Relaxed structures: P-62m TaN(10-10) on Fm-3m TiN(100)

3 cells of TaN(10-10) on 5 of TiN(100), with [0001] along [011]; the film is strained by +3.0% and −3.9% in the plane and +1.1% along its normal. The learned potential PET-MAD placed the film on the substrate, for up to three pairs of terminations. DFT then relaxed up to 6 Å on each side of the interface, with the rest of the substrate held and the rest of the film rigid, and the same atoms of each slab alone.

The interface (57 N, 27 Ta and 30 Ti atoms), relaxed in r2SCAN+rVV10:
114
Lattice="2.9929 0 0 0 14.9645 0 0 0 38.4" pbc="T T F"
N 0.001 0 6.801
N 0.001 2.993 6.801
N 0.001 5.985 6.801
N 0.001 8.978 6.801
N 0.001 11.971 6.801
Ti 1.496 1.494 6.984
Ti 1.496 4.487 6.984
Ti 1.496 7.48 6.984
Ti 1.496 10.473 6.984
Ti 1.496 13.466 6.984
N 1.496 1.495 8.965
Ti 2.991 2.991 8.985
N 1.496 4.488 8.965
Ti 2.991 5.984 8.985
N 1.496 7.48 8.965
Ti 2.991 8.977 8.985
N 1.496 10.473 8.965
Ti 2.991 11.969 8.985
N 1.496 13.466 8.965
Ti 2.991 14.962 8.985
N 2.992 -0.001 11.094
Ti 1.494 1.496 11.065
N 2.992 2.992 11.094
Ti 1.494 4.489 11.065
N 2.992 5.984 11.094
Ti 1.494 7.482 11.065
N 2.992 8.977 11.094
Ti 1.494 10.475 11.065
N 2.992 11.97 11.094
Ti 1.494 13.468 11.065
N 1.495 1.505 13.226
Ti 2.991 2.984 13.195
N 1.495 4.469 13.18
Ti 2.991 5.971 13.202
N 1.495 7.486 13.162
Ti 2.991 8.97 13.198
N 1.495 10.472 13.195
Ti 2.991 11.979 13.191
N 1.495 13.47 13.159
Ti 2.991 14.963 13.211
N 2.991 5.977 15.206
Ti 1.495 7.522 15.242
Ti 1.495 13.483 15.24
N 2.991 0.021 15.326
Ti 1.495 4.429 15.289
N 2.991 8.971 15.337
Ti 1.495 10.43 15.345
N 2.991 11.961 15.294
Ti 1.495 1.543 15.424
N 2.991 2.996 15.388
Ti 2.991 6.058 17.142
Ti 2.991 12.049 17.326
N 1.495 13.458 17.292
N 1.495 10.47 17.424
Ti 2.991 14.871 17.429
N 1.495 1.489 17.528
N 1.495 4.613 17.485
N 1.495 7.423 17.567
Ti 2.991 8.934 17.57
Ti 2.991 3.09 17.94
Ta 1.495 5.741 19.451
Ta 1.495 10.825 19.524
Ta 1.495 0.99 19.624
N 2.991 9.251 19.615
N 2.991 14.417 19.603
N 2.991 4.217 19.744
N 2.991 6.845 20.573
N 2.991 11.873 20.651
N 2.991 1.882 20.835
Ta 1.495 8.36 20.944
Ta 1.495 13.391 20.937
Ta 1.495 3.395 21.057
Ta 2.991 5.939 22.42
N 2.991 8.897 22.432
Ta 2.991 10.908 22.447
N 2.991 13.867 22.448
N 2.991 3.955 22.53
Ta 2.991 0.899 22.55
Ta 1.495 3.417 24.003
Ta 1.495 8.396 23.96
Ta 1.495 13.371 23.962
N 2.991 6.866 24.237
N 2.991 1.894 24.304
N 2.991 11.849 24.254
N 2.991 4.369 25.214
N 2.991 9.358 25.214
N 2.991 14.346 25.214
Ta 1.495 0.919 25.503
Ta 1.495 5.908 25.503
Ta 1.495 10.896 25.503
N 2.992 1.434 27.028
Ta 0.001 3.424 27.005
N 2.992 6.422 27.028
Ta 0.001 8.412 27.005
N 2.992 11.411 27.028
Ta 0.001 13.4 27.005
Ta 1.496 0.892 28.526
Ta 1.496 5.88 28.526
Ta 1.496 10.869 28.526
N 2.992 4.345 28.782
N 2.992 9.334 28.782
N 2.992 14.322 28.782
N 0.001 1.822 29.846
N 0.001 6.81 29.846
N 0.001 11.798 29.846
Ta 1.497 3.439 30.091
Ta 1.497 8.427 30.091
Ta 1.497 13.415 30.091
N 2.991 4.048 31.448
N 2.991 9.036 31.448
N 2.991 14.024 31.448
Ta 0.008 0.936 31.61
Ta 0.008 5.924 31.61
Ta 0.008 10.912 31.61

The strained slab of P-62m TaN(10-10) alone (27 N and 27 Ta atoms), relaxed in r2SCAN+rVV10:
54
Lattice="2.9929 0 0 0 14.9645 0 0 0 25.6" pbc="T T F"
Ta 1.496 0.747 6.81
Ta 1.496 5.735 6.81
Ta 1.496 10.723 6.81
N 2.992 4.328 6.915
N 2.992 9.317 6.914
N 2.992 14.305 6.915
N 2.992 1.853 7.802
N 2.992 6.841 7.802
N 2.992 11.829 7.802
Ta 1.496 3.348 8.178
Ta 1.496 8.336 8.177
Ta 1.496 13.324 8.177
Ta 2.992 0.891 9.636
Ta 2.992 5.879 9.636
Ta 2.992 10.867 9.636
N 2.992 3.881 9.665
N 2.992 8.869 9.665
N 2.992 13.857 9.665
Ta 1.496 3.361 11.168
Ta 1.496 8.349 11.168
Ta 1.496 13.337 11.168
N 2.992 1.833 11.433
N 2.992 6.821 11.433
N 2.992 11.809 11.433
N 2.992 4.324 12.394
N 2.992 9.312 12.394
N 2.992 14.301 12.394
Ta 1.495 0.874 12.683
Ta 1.495 5.862 12.683
Ta 1.495 10.851 12.683
N 2.992 1.389 14.209
Ta 0.001 3.379 14.185
N 2.992 6.377 14.209
Ta 0.001 8.367 14.185
N 2.992 11.366 14.209
Ta 0.001 13.355 14.185
Ta 1.496 0.847 15.707
Ta 1.496 5.835 15.707
Ta 1.496 10.824 15.707
N 2.993 4.3 15.962
N 2.993 9.288 15.962
N 2.993 14.277 15.962
N 0.001 1.777 17.027
N 0.001 6.765 17.027
N 0.001 11.753 17.027
Ta 1.498 3.393 17.271
Ta 1.498 8.382 17.271
Ta 1.498 13.37 17.271
N 2.991 4.003 18.628
N 2.991 8.991 18.628
N 2.991 13.979 18.628
Ta 0.009 0.891 18.79
Ta 0.009 5.879 18.79
Ta 0.009 10.867 18.79

The interface (57 N, 27 Ta and 30 Ti atoms), relaxed in r2SCAN+rVV10:
114
Lattice="2.9929 0 0 0 14.9645 0 0 0 38.4" pbc="T T F"
N 0.001 0 6.577
N 0.001 2.993 6.577
N 0.001 5.985 6.577
N 0.001 8.978 6.577
N 0.001 11.971 6.577
Ti 1.496 1.494 6.759
Ti 1.496 4.487 6.759
Ti 1.496 7.48 6.759
Ti 1.496 10.473 6.759
Ti 1.496 13.466 6.759
N 1.496 1.495 8.74
N 1.496 4.488 8.74
N 1.496 7.48 8.74
N 1.496 10.473 8.74
N 1.496 13.466 8.74
Ti 2.991 2.991 8.76
Ti 2.991 5.984 8.76
Ti 2.991 8.977 8.76
Ti 2.991 11.969 8.76
Ti 2.991 14.962 8.76
Ti 1.494 1.496 10.84
Ti 1.494 4.489 10.84
Ti 1.494 7.482 10.84
Ti 1.494 10.475 10.84
Ti 1.494 13.468 10.84
N 2.992 -0.001 10.87
N 2.992 2.992 10.87
N 2.992 5.984 10.87
N 2.992 8.977 10.87
N 2.992 11.97 10.87
Ti 2.991 -0.001 12.936
N 1.495 1.493 12.929
N 1.495 10.471 12.928
Ti 2.991 2.998 12.975
N 1.495 4.495 12.992
Ti 2.991 5.975 12.999
N 1.495 7.469 12.984
Ti 2.991 8.965 12.981
Ti 2.991 11.962 12.976
N 1.495 13.471 12.97
Ti 1.494 1.446 15.026
Ti 1.494 10.504 15.009
N 2.991 2.989 15.079
Ti 1.495 4.504 15.114
Ti 1.494 7.436 15.147
N 2.991 8.981 15.074
N 2.991 11.993 15.069
Ti 1.495 13.506 15.1
N 2.991 14.946 15.092
N 2.991 5.968 15.195
N 1.495 1.425 16.979
Ti 2.991 9.111 17.098
N 1.494 10.526 17.094
Ti 2.991 2.905 17.171
N 1.494 7.571 17.229
Ti 2.991 11.962 17.222
N 1.495 13.532 17.27
N 1.495 4.416 17.393
Ti 2.991 0.124 17.488
Ti 2.991 5.927 17.486
N 2.991 2.093 19.04
N 2.991 11.898 19.166
N 2.991 6.676 19.269
Ta 1.495 8.12 19.438
Ta 1.495 3.486 19.521
Ta 1.495 13.364 19.464
Ta 2.991 0.94 20.743
Ta 2.991 10.822 20.846
N 2.991 8.802 20.91
N 2.991 3.824 21.025
Ta 2.991 5.81 21.021
N 2.991 13.896 20.956
Ta 1.495 8.33 22.439
Ta 1.495 13.319 22.427
Ta 1.495 3.299 22.479
N 2.991 1.752 22.662
N 2.991 11.769 22.665
N 2.991 6.813 22.774
N 2.991 4.288 23.698
N 2.991 9.297 23.679
N 2.991 14.264 23.683
Ta 1.494 0.816 23.945
Ta 1.494 10.818 23.936
Ta 1.494 5.821 23.973
N 2.99 1.341 25.459
Ta 2.992 3.329 25.457
N 2.99 6.329 25.459
Ta 2.992 8.317 25.457
N 2.99 11.317 25.459
Ta 2.992 13.306 25.457
Ta 1.493 0.806 26.979
Ta 1.493 5.794 26.979
Ta 1.493 10.782 26.979
N 2.99 4.265 27.241
N 2.99 9.253 27.241
N 2.99 14.241 27.241
N 2.99 1.756 28.254
N 2.99 6.745 28.254
N 2.99 11.733 28.254
Ta 1.493 3.306 28.477
Ta 1.493 8.294 28.477
Ta 1.493 13.282 28.477
N 2.989 3.852 29.977
N 2.989 8.841 29.977
N 2.989 13.829 29.977
Ta 2.991 0.857 30.085
Ta 2.991 5.845 30.085
Ta 2.991 10.833 30.085
Ta 1.495 3.131 31.368
Ta 1.495 8.12 31.368
Ta 1.495 13.108 31.368
N 2.993 1.914 31.827
N 2.993 6.902 31.827
N 2.993 11.89 31.827

The strained slab of P-62m TaN(10-10) alone (27 N and 27 Ta atoms), relaxed in r2SCAN+rVV10:
54
Lattice="2.9929 0 0 0 14.9645 0 0 0 25.92" pbc="T T F"
N 2.991 2.093 6.544
N 2.991 7.081 6.545
N 2.991 12.069 6.545
Ta 1.495 3.197 7.094
Ta 1.495 8.185 7.095
Ta 1.495 13.173 7.095
Ta 2.991 0.894 8.307
Ta 2.991 5.882 8.307
Ta 2.991 10.87 8.307
N 2.991 3.898 8.517
N 2.991 8.886 8.517
N 2.991 13.874 8.517
Ta 1.494 3.331 9.967
Ta 1.495 8.319 9.967
Ta 1.494 13.307 9.967
N 2.991 1.757 10.16
N 2.991 6.745 10.16
N 2.991 11.733 10.16
N 2.991 4.291 11.193
N 2.991 9.279 11.193
N 2.991 14.267 11.193
Ta 1.494 0.822 11.449
Ta 1.494 5.81 11.449
Ta 1.494 10.799 11.449
N 2.99 1.33 12.961
Ta 2.992 3.318 12.958
N 2.99 6.318 12.961
Ta 2.992 8.306 12.958
N 2.99 11.306 12.961
Ta 2.992 13.294 12.958
Ta 1.493 0.795 14.48
Ta 1.493 5.783 14.48
Ta 1.493 10.771 14.48
N 2.99 4.254 14.743
N 2.99 9.242 14.743
N 2.99 14.23 14.743
N 2.99 1.745 15.756
N 2.99 6.734 15.756
N 2.99 11.722 15.756
Ta 1.493 3.295 15.979
Ta 1.493 8.283 15.979
Ta 1.493 13.271 15.979
N 2.989 3.841 17.479
N 2.989 8.83 17.479
N 2.989 13.818 17.479
Ta 2.991 0.846 17.587
Ta 2.991 5.834 17.587
Ta 2.991 10.822 17.587
Ta 1.495 3.12 18.87
Ta 1.495 8.109 18.87
Ta 1.495 13.097 18.87
N 2.993 1.903 19.329
N 2.993 6.891 19.329
N 2.993 11.879 19.329

The interface (57 N, 27 Ta and 30 Ti atoms), relaxed in r2SCAN+rVV10:
114
Lattice="2.9929 0 0 0 14.9645 0 0 0 38.4" pbc="T T F"
N 0.001 0 6.824
N 0.001 2.993 6.824
N 0.001 5.985 6.824
N 0.001 8.978 6.824
N 0.001 11.971 6.824
Ti 1.496 1.494 7.007
Ti 1.496 4.487 7.007
Ti 1.496 7.48 7.007
Ti 1.496 10.473 7.007
Ti 1.496 13.466 7.007
N 1.496 1.495 8.988
Ti 2.991 2.991 9.008
N 1.496 4.488 8.988
Ti 2.991 5.984 9.008
N 1.496 7.48 8.988
Ti 2.991 8.977 9.008
N 1.496 10.473 8.988
Ti 2.991 11.969 9.008
N 1.496 13.466 8.988
Ti 2.991 14.962 9.008
N 2.992 -0.001 11.118
Ti 1.494 1.496 11.088
N 2.992 2.992 11.118
Ti 1.494 4.489 11.088
N 2.992 5.984 11.118
Ti 1.494 7.482 11.088
N 2.992 8.977 11.118
Ti 1.494 10.475 11.088
N 2.992 11.97 11.118
Ti 1.494 13.468 11.088
Ti 2.991 0.014 13.23
N 1.495 1.513 13.234
Ti 2.991 3.005 13.237
N 1.495 4.48 13.221
Ti 2.991 5.982 13.234
N 1.495 7.488 13.179
Ti 2.991 8.965 13.2
N 1.495 10.465 13.216
Ti 2.991 11.973 13.225
N 1.495 13.472 13.163
Ti 1.495 13.45 15.235
N 2.991 0.019 15.305
N 2.991 5.998 15.296
Ti 1.495 7.539 15.268
N 2.991 11.948 15.318
Ti 1.495 1.563 15.379
Ti 1.495 4.456 15.352
N 2.991 8.989 15.369
Ti 1.495 10.424 15.351
N 2.991 3.006 15.478
Ti 2.991 6.087 17.272
N 1.495 7.485 17.328
Ti 2.991 12.043 17.331
N 1.495 13.44 17.298
Ti 2.991 14.872 17.287
N 1.495 1.432 17.545
N 1.495 4.612 17.487
N 1.495 10.511 17.484
Ti 2.991 3.046 17.841
Ti 2.991 8.892 17.812
Ta 1.495 0.812 19.635
Ta 1.495 5.176 19.595
N 1.495 8.698 19.564
Ta 1.495 10.659 19.619
N 1.495 3.212 19.677
N 1.495 13.85 19.875
Ta 2.991 8.092 20.964
Ta 2.991 13.2 21.126
Ta 2.991 2.998 21.234
N 1.495 6.507 21.231
N 1.495 11.609 21.416
N 1.495 1.525 21.564
N 1.495 9.021 22.301
N 1.495 4.083 22.377
N 1.495 14.04 22.49
Ta 2.991 5.611 22.581
Ta 2.991 10.565 22.601
Ta 2.991 0.57 22.783
N 1.495 6.116 24.123
Ta 1.495 8.11 24.124
N 1.495 11.037 24.144
N 1.495 1.136 24.23
Ta 1.495 3.129 24.165
Ta 1.495 13.037 24.198
Ta 2.991 0.6 25.663
Ta 2.991 5.588 25.663
Ta 2.991 10.576 25.663
N 1.494 4.049 25.955
N 1.494 9.037 25.955
N 1.494 14.025 25.955
N 1.495 1.555 26.899
N 1.495 6.543 26.899
N 1.495 11.531 26.899
Ta 2.991 3.085 27.195
Ta 2.991 8.073 27.195
Ta 2.991 13.061 27.195
Ta 1.496 0.614 28.682
N 1.495 3.593 28.719
Ta 1.496 5.602 28.682
N 1.495 8.581 28.719
Ta 1.496 10.59 28.682
N 1.495 13.569 28.719
Ta 0.001 3.029 30.215
Ta 0.001 8.017 30.215
Ta 0.001 13.006 30.215
N 1.495 1.499 30.569
N 1.495 6.487 30.569
N 1.495 11.476 30.569
Ta 2.988 0.374 31.499
N 1.497 3.952 31.535
Ta 2.988 5.363 31.499
N 1.497 8.941 31.535
Ta 2.988 10.351 31.499
N 1.497 13.929 31.535

The strained slab of P-62m TaN(10-10) alone (27 N and 27 Ta atoms), relaxed in r2SCAN+rVV10:
54
Lattice="2.9929 0 0 0 14.9645 0 0 0 25.6" pbc="T T F"
Ta 1.496 0.621 6.895
Ta 1.496 5.609 6.895
Ta 1.496 10.597 6.895
N 1.495 3.696 6.966
N 1.495 8.684 6.966
N 1.495 13.673 6.966
Ta 2.992 3.17 8.333
Ta 2.992 8.158 8.333
Ta 2.992 13.146 8.333
N 1.495 1.578 8.636
N 1.495 6.566 8.636
N 1.495 11.554 8.636
N 1.495 4.096 9.657
N 1.495 9.084 9.657
N 1.495 14.073 9.657
Ta 2.992 0.627 9.91
Ta 2.992 5.615 9.91
Ta 2.992 10.604 9.91
N 1.495 1.144 11.418
Ta 1.495 3.141 11.422
N 1.495 6.132 11.418
Ta 1.495 8.129 11.422
N 1.495 11.12 11.418
Ta 1.495 13.117 11.422
Ta 2.992 0.636 12.917
Ta 2.992 5.624 12.917
Ta 2.992 10.613 12.917
N 1.495 4.085 13.209
N 1.495 9.073 13.209
N 1.495 14.062 13.209
N 1.496 1.591 14.153
N 1.496 6.579 14.153
N 1.496 11.568 14.153
Ta 2.991 3.121 14.449
Ta 2.991 8.11 14.449
Ta 2.991 13.098 14.449
Ta 1.496 0.65 15.935
Ta 1.496 5.639 15.935
Ta 1.496 10.627 15.935
N 1.495 3.63 15.973
N 1.495 8.618 15.973
N 1.495 13.606 15.973
Ta 0.001 3.066 17.468
Ta 0.001 8.054 17.468
Ta 0.001 13.042 17.468
N 1.496 1.536 17.822
N 1.496 6.524 17.822
N 1.496 11.512 17.822
Ta 2.989 0.411 18.753
N 1.497 3.989 18.788
Ta 2.989 5.399 18.753
N 1.497 8.977 18.788
Ta 2.989 10.387 18.753
N 1.497 13.965 18.788
